Relaxed surfaces of Mn2Nb5O4 (I4/mmm)

Miller indices refer to the conventional cell with roughly a = 4.2 Å, c = 15.2 Å. A slab's termination, or an adsorbate's site, needn't be the most stable one. Unless it was free, the lattice is the bulk crystal's, which may come from another functional.

A (001) slab (4 Mn, 10 Nb and 8 O atoms), relaxed in r2SCAN with the first 11 atoms held:
22
Lattice="4.2411 0 0 0 4.2411 0 0 0 28.2876" pbc="T T F"
O 2.121 0 11.272
O 0 2.121 11.272
Nb 2.121 2.121 11.272
O 0 0 13.195
Nb 2.121 0 13.391
Nb 0 2.121 13.391
Mn 2.121 2.121 14.896
Mn 0 0 15.154
Nb 2.121 0 16.659
Nb 0 2.121 16.659
O 2.121 2.121 16.856
Mn 0 0 7.501
Mn 2.121 2.121 7.855
Nb 2.121 0 9.102
Nb 0 2.121 9.102
O 0 0 9.419
O 2.121 0 18.841
O 0 2.121 18.841
Nb 0 0 18.928
Nb 2.121 0 20.86
Nb 0 2.121 20.86
O 2.121 2.121 21.251

A (001) slab (4 Mn, 10 Nb and 8 O atoms), relaxed in r2SCAN with the first 11 atoms held:
22
Lattice="4.2411 0 0 0 4.2411 0 0 0 27.8701" pbc="T T F"
Nb 2.121 0 10.854
Nb 0 2.121 10.854
O 2.121 2.121 11.051
Nb 0 0 12.974
O 2.121 0 12.974
O 0 2.121 12.974
O 2.121 2.121 14.896
Nb 2.121 0 15.093
Nb 0 2.121 15.093
Mn 0 0 16.598
Mn 2.121 2.121 16.856
O 0 0 7.296
Nb 2.121 0 7.635
Nb 0 2.121 7.635
Mn 2.121 2.121 9.071
Mn 0 0 9.29
Nb 2.121 0 18.391
Nb 0 2.121 18.391
O 0 0 18.537
Nb 2.121 2.121 20.314
O 2.121 0 20.43
O 0 2.121 20.43

A (100) slab (12 Mn, 30 Nb and 24 O atoms), relaxed in r2SCAN:
66
Lattice="4.2411 0 0 0 15.0127 0 0 0 25.3827" pbc="T T F"
O 2.121 0 6.987
O 0 5.402 7.295
O 0 9.611 7.295
Nb 2.121 5.346 7.441
O 2.121 7.506 7.373
Nb 2.121 9.666 7.441
Nb 0 0 7.464
Nb 2.121 2.108 7.451
Mn 0 3.483 7.535
Mn 0 11.529 7.535
Nb 2.121 12.904 7.451
Nb 0 5.379 9.433
Nb 2.121 7.506 9.363
Nb 0 9.633 9.433
O 0 0 9.511
O 2.121 1.909 9.543
Nb 0 2.125 9.532
Mn 2.121 3.87 9.499
O 0 7.506 9.473
Mn 2.121 11.142 9.499
Nb 0 12.888 9.532
O 2.121 13.104 9.543
Mn 0 3.619 11.638
Nb 2.121 5.393 11.606
O 0 5.578 11.585
O 2.121 7.506 11.579
O 0 9.434 11.585
Nb 2.121 9.62 11.606
Mn 0 11.394 11.638
Nb 0 0 11.714
O 2.121 0 11.656
Nb 2.121 2.118 11.688
Nb 2.121 12.895 11.688
Mn 2.121 3.887 13.745
Nb 0 5.389 13.695
O 0 7.506 13.727
Nb 2.121 7.506 13.669
Nb 0 9.624 13.695
Mn 2.121 11.126 13.745
O 0 0 13.804
O 2.121 1.928 13.798
Nb 0 2.114 13.776
Nb 0 12.899 13.776
O 2.121 13.085 13.798
O 0 5.598 15.84
O 0 9.415 15.84
O 2.121 0 15.91
Nb 2.121 2.127 15.949
Mn 0 3.636 15.884
Nb 2.121 5.381 15.851
O 2.121 7.506 15.872
Nb 2.121 9.631 15.851
Mn 0 11.377 15.884
Nb 2.121 12.886 15.949
Nb 0 0 16.02
Mn 2.121 4.023 17.848
Mn 2.121 10.99 17.848
Nb 0 2.16 17.941
Nb 0 5.398 17.932
Nb 2.121 7.506 17.919
Nb 0 9.615 17.932
Nb 0 12.853 17.941
O 0 0 18.01
O 2.121 2.104 18.087
O 2.121 12.909 18.087
O 0 7.506 18.395

A (114) slab (10 Mn, 25 Nb and 20 O atoms), relaxed in r2SCAN:
55
Lattice="5.9978 0 0 2.9989 9.6083 0 0 0 26.5518" pbc="T T F"
O 6.052 6.326 7.417
O 6.052 1.572 7.635
Nb 4.5 6.912 8.485
Nb 7.603 6.912 8.485
Nb 1.501 2.761 8.734
Nb 4.605 2.761 8.734
Nb 3.053 9.558 8.708
Mn 3.052 4.699 8.765
Mn 6.052 4.731 8.797
O 3.053 1.508 9.706
O 4.604 8.646 9.661
O 7.499 8.646 9.661
O 3.053 6.333 9.895
Nb 4.563 5.161 10.816
Nb 7.54 5.161 10.815
Mn 6.052 2.838 10.873
Nb 6.052 7.691 10.886
Nb 1.537 0.737 11.016
Nb 4.568 0.738 11.015
Mn 3.053 2.989 11.022
O 6.052 4.342 12.114
O 4.559 6.83 12.12
O 7.544 6.83 12.12
O 3.053 9.247 12.121
Nb 1.566 3.24 13.12
Nb 4.54 3.24 13.121
Mn 3.053 0.953 13.207
Mn 6.051 1.168 13.344
Nb 3.053 5.864 13.276
Nb 4.54 8.488 13.431
Nb 7.563 8.488 13.431
O 3.053 2.482 14.43
O 1.546 4.899 14.432
O 4.559 4.899 14.432
O 6.052 7.386 14.438
Nb 1.57 1.383 15.537
Nb 4.536 1.383 15.536
Mn 3.053 8.74 15.529
Nb 6.052 4.038 15.666
Nb 4.563 6.568 15.736
Nb 7.54 6.568 15.737
Mn 6.052 8.891 15.678
O 3.053 5.395 16.657
O 6.052 0.612 16.845
O 1.502 3.083 16.891
O 4.604 3.083 16.891
Nb 3.053 2.17 17.844
Mn 3.052 7.029 17.787
Mn 6.052 6.998 17.755
Nb 4.605 8.968 17.818
Nb 7.499 8.968 17.818
Nb 1.606 4.817 18.067
Nb 4.5 4.817 18.067
O 3.053 0.548 18.916
O 6.052 5.403 19.135

A (101) slab (6 Mn, 15 Nb and 12 O atoms), relaxed in r2SCAN with the first 13 atoms held:
33
Lattice="4.2411 0 0 -2.1205 7.8001 0 0 0 26.5449" pbc="T T F"
Mn 0 2.335 10.992
Nb 2.121 4.031 11.471
O 0 4.22 11.525
O 2.121 6.071 12.047
O 2.121 0.121 12.57
Nb 0 0.31 12.624
Mn 2.121 2.006 13.103
Nb 0 3.455 13.512
O 0 5.494 14.088
Nb 2.121 5.494 14.088
Nb 0 7.534 14.664
Mn 0 1.182 15.074
Nb 2.121 2.878 15.553
O 0 5.323 7.354
Nb 2.121 5.358 7.519
O 2.121 7.274 7.983
O 2.121 1.427 8.518
Nb 0 1.529 8.677
Mn 2.121 3.255 9.16
Nb 0 4.611 9.278
Nb 2.121 6.62 9.921
O 0 6.627 10.033
Nb 2.121 0.885 10.564
O 0 3.072 15.614
O 2.121 4.888 16.159
O 0 6.746 16.643
Nb 2.121 6.949 16.769
Mn 2.121 0.866 17.18
Nb 0 2.213 17.601
Nb 2.121 4.285 18.109
O 0 4.159 18.538
Nb 0 6.306 18.66
Mn 2.121 7.728 18.888
